Relaxed surfaces of Ti3Al7 (I41/amd)

Miller indices refer to the conventional cell with roughly a = 4.0 Å, c = 39.9 Å. A slab's termination, or an adsorbate's site, needn't be the most stable one. Unless it was free, the lattice is the bulk crystal's, which may come from another functional.

A (1 1 10) slab (70 Al and 30 Ti atoms), relaxed in r2SCAN:
100
Lattice="5.5919 0 0 0 24.3842 0 0 0 24.0174" pbc="T T F"
Al 1.448 0.801 7.23
Al 4.165 10.563 7.232
Al 2.746 12.993 7.23
Al 0.029 22.755 7.232
Al 4.248 0.802 7.253
Al 2.884 3.285 7.347
Al 1.359 5.712 7.29
Al 2.775 8.156 7.265
Al 5.577 8.183 7.274
Al 5.538 12.994 7.253
Al 1.31 15.478 7.347
Al 2.835 17.904 7.29
Al 1.419 20.348 7.265
Al 4.209 20.375 7.274
Ti 0.066 3.193 7.502
Ti 4.128 15.385 7.502
Ti 4.209 5.769 7.586
Ti 1.372 10.587 7.58
Ti 5.577 17.961 7.586
Ti 2.822 22.78 7.58
Ti 2.818 1.572 9.687
Al 0.023 1.685 9.736
Al 4.198 4.043 9.7
Al 0.024 6.585 9.702
Al 2.796 6.588 9.693
Al 1.391 8.965 9.684
Al 2.802 11.416 9.672
Al 5.551 11.416 9.68
Ti 1.376 13.764 9.687
Al 4.17 13.877 9.736
Al 5.587 16.235 9.7
Al 1.398 18.78 9.693
Al 4.17 18.777 9.702
Al 2.803 21.157 9.684
Al 1.392 23.608 9.672
Al 4.234 23.608 9.68
Ti 1.416 4.197 9.772
Ti 4.188 8.993 9.781
Ti 2.778 16.389 9.772
Ti 0.006 21.185 9.781
Ti 4.183 12.173 11.932
Ti 0.011 24.365 11.932
Al 2.8 0.113 12.041
Al 1.394 2.462 11.976
Al 0.001 4.964 12.006
Al 2.791 4.957 12.01
Ti 1.403 7.383 12.009
Al 4.194 7.383 12.009
Al 0.001 9.803 12.011
Al 2.791 9.809 12.008
Al 1.394 12.305 12.041
Al 2.8 14.654 11.976
Al 1.402 17.149 12.01
Al 4.193 17.156 12.006
Al 0 19.575 12.009
Ti 2.791 19.575 12.009
Al 1.402 22.001 12.008
Al 4.193 21.995 12.011
Ti 4.183 2.594 12.086
Ti 0.011 14.786 12.086
Ti 4.188 5.773 14.237
Ti 1.416 10.57 14.246
Ti 0.006 17.965 14.237
Ti 2.778 22.762 14.246
Al 4.17 0.89 14.281
Ti 1.376 1.002 14.33
Al 2.802 3.351 14.345
Al 5.551 3.351 14.337
Al 1.391 5.802 14.333
Al 0.024 8.182 14.316
Al 2.796 8.178 14.324
Al 4.198 10.723 14.317
Al 0.023 13.082 14.281
Ti 2.818 13.194 14.33
Al 1.392 15.543 14.345
Al 4.234 15.543 14.337
Al 2.803 17.994 14.333
Al 1.398 20.37 14.324
Al 4.17 20.374 14.316
Al 5.587 22.915 14.317
Ti 1.372 4.179 16.438
Ti 4.209 8.998 16.432
Ti 2.822 16.371 16.438
Ti 5.577 21.19 16.432
Ti 0.066 11.573 16.515
Ti 4.128 23.765 16.515
Al 5.577 6.584 16.743
Al 1.359 9.054 16.728
Al 2.884 11.481 16.67
Al 4.209 18.776 16.743
Al 2.835 21.246 16.728
Al 1.31 23.673 16.67
Al 2.746 1.773 16.787
Al 5.538 1.772 16.764
Al 4.165 4.204 16.785
Al 2.775 6.61 16.752
Al 1.448 13.965 16.787
Al 4.248 13.964 16.764
Al 0.029 16.396 16.785
Al 1.419 18.802 16.752

A (001) slab (14 Al and 6 Ti atoms), relaxed in r2SCAN:
20
Lattice="3.9541 0 0 0 3.9541 0 0 0 32.8078" pbc="T T F"
Al 0 0 7.322
Ti 1.977 1.977 7.587
Al 1.977 0 9.408
Al 0 1.977 9.404
Al 0 0 11.401
Ti 1.977 1.977 11.424
Al 1.977 0 13.392
Al 0 1.977 13.393
Ti 1.977 1.977 15.275
Al 0 0 15.465
Al 0 1.977 17.343
Ti 1.977 0 17.532
Al 0 0 19.415
Al 1.977 1.977 19.415
Ti 1.977 0 21.384
Al 0 1.977 21.407
Al 0 0 23.404
Al 1.977 1.977 23.4
Ti 1.977 0 25.221
Al 0 1.977 25.485

A (118) slab (70 Al and 30 Ti atoms), relaxed in r2SCAN:
100
Lattice="5.5919 0 0 2.7959 22.8962 0 0 0 26.7859" pbc="T T F"
Al 6.977 12.786 7.403
Al 2.746 10.354 7.509
Al 5.536 10.392 7.524
Ti 4.111 12.724 7.505
Al 4.161 7.96 7.747
Al 2.77 5.585 8.02
Al 5.573 5.611 8.025
Ti 1.367 8.024 8.093
Al 1.354 3.17 8.286
Al 2.878 0.77 8.566
Ti 4.205 3.255 8.578
Ti 5.651 0.696 8.735
Al 4.239 21.19 8.681
Al 7.035 21.194 8.7
Al 2.815 18.778 8.907
Al 4.199 16.39 9.143
Al 6.992 16.406 9.167
Ti 5.609 18.826 9.246
Al 5.592 13.93 9.481
Ti 2.785 13.993 9.629
Ti 6.957 11.399 9.886
Al 4.181 11.531 9.89
Al 2.799 9.062 10.086
Al 5.544 9.062 10.093
Al 1.386 6.632 10.349
Ti 4.183 6.67 10.442
Al 2.79 4.276 10.597
Al 5.611 4.274 10.605
Al 4.192 1.751 10.844
Ti 1.41 1.911 10.9
Ti 5.61 22.194 11.057
Al 2.815 22.307 11.097
Al 4.188 19.853 11.255
Al 7.028 19.855 11.261
Al 5.604 17.409 11.494
Ti 2.804 17.456 11.587
Al 4.194 15.046 11.726
Al 6.992 15.04 11.716
Al 2.8 12.533 12.022
Ti 5.593 12.695 12.076
Ti 4.18 10.047 12.239
Al 1.389 10.192 12.339
Al 2.788 7.705 12.573
Al 5.581 7.7 12.576
Ti 1.394 5.305 12.825
Al 4.188 5.301 12.829
Al 2.787 2.89 13.057
Al 5.591 2.895 13.056
Al 1.391 0.402 13.253
Ti 4.18 0.547 13.353
Ti 2.81 20.823 13.433
Al 5.599 20.968 13.533
Al 4.203 18.48 13.729
Al 6.99 18.475 13.729
Al 2.802 16.069 13.957
Ti 5.596 16.065 13.961
Al 4.202 13.665 14.213
Al 7.001 13.67 14.209
Al 5.601 11.178 14.447
Ti 2.81 11.323 14.546
Ti 1.397 8.676 14.71
Al 4.19 8.837 14.764
Al 2.796 6.324 15.06
Al 5.59 6.33 15.07
Ti 4.186 3.914 15.199
Al 1.386 3.961 15.292
Al 2.802 1.517 15.53
Al 5.554 1.515 15.525
Al 6.971 21.959 15.689
Ti 4.176 22.072 15.728
Ti 5.579 19.459 15.886
Al 2.798 19.619 15.942
Al 4.199 17.094 16.189
Al 6.971 17.097 16.181
Ti 2.807 14.7 16.344
Al 5.604 14.738 16.436
Al 4.191 12.308 16.699
Al 7.037 12.308 16.693
Al 2.809 9.839 16.896
Ti 5.625 9.971 16.9
Ti 4.205 7.377 17.157
Al 1.398 7.44 17.305
Ti 1.381 2.544 17.539
Al 2.791 4.98 17.643
Al 5.59 4.964 17.619
Al 4.175 2.592 17.879
Al 2.751 0.18 18.105
Al 5.547 0.176 18.086
Ti 6.931 20.674 18.051
Ti 2.785 18.115 18.208
Al 4.112 20.6 18.22
Al 5.636 18.2 18.5
Ti 5.623 13.346 18.692
Al 4.22 15.786 18.766
Al 7.009 15.759 18.76
Al 2.829 13.41 19.039
Ti 2.879 8.646 19.281
Al 1.454 10.978 19.262
Al 4.243 11.017 19.277
Al 5.604 8.584 19.382

A (116) slab (56 Al and 24 Ti atoms), relaxed in r2SCAN:
80
Lattice="5.5919 0 0 0 21.6682 0 0 0 24.6003" pbc="T T F"
Al 2.796 3.607 7.403
Al 4.194 14.441 7.403
Ti 0.07 3.558 7.519
Ti 1.328 14.393 7.519
Al 1.436 1.201 7.786
Al 4.24 1.242 7.793
Al 5.554 12.035 7.786
Al 2.75 12.076 7.793
Al 1.375 9.686 8.275
Al 0.023 20.52 8.275
Ti 4.171 9.77 8.596
Ti 2.819 20.604 8.596
Al 2.788 7.373 8.774
Al 5.58 7.35 8.755
Al 1.41 18.185 8.755
Al 4.201 18.207 8.774
Al 4.187 4.959 9.365
Al 2.803 15.794 9.365
Ti 1.403 5.037 9.497
Ti 5.587 15.871 9.497
Ti 2.819 2.492 10.022
Al 0.006 2.621 10.017
Ti 4.171 13.326 10.022
Al 1.392 13.455 10.017
Al 1.394 0.189 10.482
Al 4.241 0.194 10.482
Al 0.004 11.023 10.482
Al 2.749 11.028 10.482
Al 4.175 8.638 10.992
Al 2.815 19.472 10.992
Ti 1.383 8.7 11.089
Ti 0.015 19.534 11.089
Al 2.783 6.315 11.459
Al 5.583 6.318 11.466
Al 4.207 17.149 11.459
Al 1.407 17.152 11.466
Al 1.383 3.86 12.02
Al 0.015 14.694 12.02
Ti 4.176 4.016 12.079
Ti 2.814 14.85 12.079
Ti 0.018 1.406 12.521
Ti 1.38 12.241 12.521
Al 2.811 1.562 12.581
Al 4.178 12.396 12.581
Al 2.787 9.938 13.134
Al 5.579 9.941 13.142
Al 1.411 20.776 13.142
Al 4.203 20.773 13.134
Ti 4.179 7.557 13.511
Ti 2.811 18.391 13.511
Al 1.379 7.619 13.608
Al 0.019 18.453 13.608
Al 2.8 5.234 14.119
Al 5.545 5.229 14.118
Al 1.445 16.063 14.118
Al 4.19 16.068 14.119
Al 4.188 2.802 14.584
Ti 1.375 2.93 14.579
Al 2.802 13.636 14.584
Ti 0.023 13.764 14.579
Ti 2.791 0.386 15.103
Ti 4.199 11.22 15.103
Al 0.007 0.463 15.235
Al 1.391 11.297 15.235
Al 2.784 8.906 15.845
Al 5.584 8.884 15.826
Al 1.405 19.718 15.826
Al 4.206 19.74 15.845
Ti 1.375 6.487 16.004
Ti 0.023 17.321 16.004
Al 4.171 6.571 16.325
Al 2.819 17.405 16.325
Al 2.758 4.221 16.815
Al 5.546 4.181 16.807
Al 1.444 15.015 16.807
Al 4.232 15.056 16.815
Ti 4.124 1.864 17.082
Ti 2.866 12.698 17.082
Al 1.398 1.815 17.197
Al 0 12.649 17.197

A (101) slab (42 Al and 18 Ti atoms), relaxed in r2SCAN:
60
Lattice="3.9541 0 0 -1.977 20.0765 0 0 0 26.3203" pbc="T T F"
Al 0 5.883 7.515
Al 1.977 7.815 7.555
Al 0 9.798 7.687
Al 1.977 11.759 7.904
Al 0 13.757 8.164
Ti 1.977 15.684 8.44
Al 0 17.696 8.45
Al 1.977 1.547 8.796
Ti 1.977 19.636 8.85
Ti 0 3.508 9.068
Ti 1.977 5.691 9.361
Al 0 7.651 9.539
Ti 1.977 9.599 9.765
Al 0 11.519 9.874
Ti 1.977 13.404 10.143
Al 0 15.451 10.301
Al 1.977 17.504 10.471
Al 0 19.484 10.663
Al 0 1.393 10.833
Al 1.977 3.429 11.047
Al 0 5.329 11.276
Al 1.977 7.397 11.5
Al 0 9.363 11.704
Al 1.977 11.331 11.895
Al 0 13.384 12.095
Ti 1.977 15.444 12.287
Al 0 17.329 12.453
Ti 1.977 19.301 12.641
Al 1.977 1.205 12.837
Ti 0 3.088 13.037
Ti 1.977 5.295 13.284
Al 0 7.178 13.483
Ti 1.977 9.159 13.68
Al 0 11.131 13.867
Ti 1.977 13.016 14.033
Al 0 15.076 14.225
Al 1.977 17.129 14.425
Al 0 19.097 14.616
Al 0 0.987 14.821
Al 1.977 3.055 15.045
Al 0 4.955 15.273
Al 1.977 6.991 15.488
Al 0 8.976 15.658
Al 1.977 10.956 15.849
Al 0 13.009 16.019
Ti 1.977 15.056 16.177
Al 0 16.941 16.446
Ti 1.977 18.861 16.555
Al 1.977 0.732 16.782
Ti 0 2.693 16.959
Ti 1.977 4.875 17.252
Al 0 6.836 17.525
Ti 1.977 8.824 17.47
Al 0 10.764 17.871
Ti 1.977 12.776 17.881
Al 0 14.703 18.156
Al 1.977 16.701 18.416
Al 0 18.662 18.633
Al 0 0.569 18.766
Al 1.977 2.5 18.805

A (103) slab (42 Al and 18 Ti atoms), relaxed in r2SCAN:
60
Lattice="3.9541 0 0 -1.977 20.8407 0 0 0 25.8921" pbc="T T F"
Al 0 11.562 7.418
Al 0 5.228 7.72
Ti 1.977 19.77 7.909
Ti 1.977 13.416 8.041
Al 1.977 7.102 8.106
Al 1.977 0.773 8.217
Al 0 9.023 8.546
Al 0 15.253 8.527
Ti 0 2.606 8.835
Al 1.977 17.213 8.895
Al 1.977 10.88 9.138
Ti 1.977 4.714 9.499
Al 0 19.106 9.528
Al 0 12.899 9.867
Al 0 6.606 10.026
Al 0 0.22 10.191
Ti 1.977 14.868 10.483
Ti 1.977 8.471 10.603
Al 1.977 2.187 10.759
Al 0 16.711 10.901
Al 0 10.332 11.072
Al 0 4.009 11.327
Ti 1.977 18.591 11.506
Ti 1.977 12.159 11.706
Al 1.977 5.997 11.917
Al 0 20.489 12.069
Al 0 14.155 12.284
Al 0 7.888 12.479
Ti 0 1.471 12.612
Al 1.977 16.142 12.865
Al 1.977 9.774 13.027
Ti 1.977 3.604 13.281
Al 0 18.028 13.413
Al 0 11.761 13.608
Al 0 5.427 13.823
Al 1.977 19.918 13.975
Ti 1.977 13.757 14.186
Ti 1.977 7.325 14.386
Al 1.977 1.066 14.565
Al 0 15.584 14.82
Al 0 9.204 14.991
Al 0 2.889 15.133
Ti 1.977 17.445 15.289
Ti 1.977 11.048 15.409
Al 1.977 4.855 15.701
Al 0 19.31 15.867
Al 0 13.017 16.025
Ti 0 0.362 16.393
Al 0 6.81 16.364
Al 1.977 15.036 16.754
Al 1.977 8.703 16.997
Ti 1.977 2.47 17.057
Al 0 16.893 17.346
Al 0 10.663 17.366
Al 0 4.302 17.675
Al 1.977 18.814 17.786
Ti 1.977 12.5 17.851
Ti 1.977 6.146 17.983
Al 0 20.688 18.172
Al 0 14.354 18.474
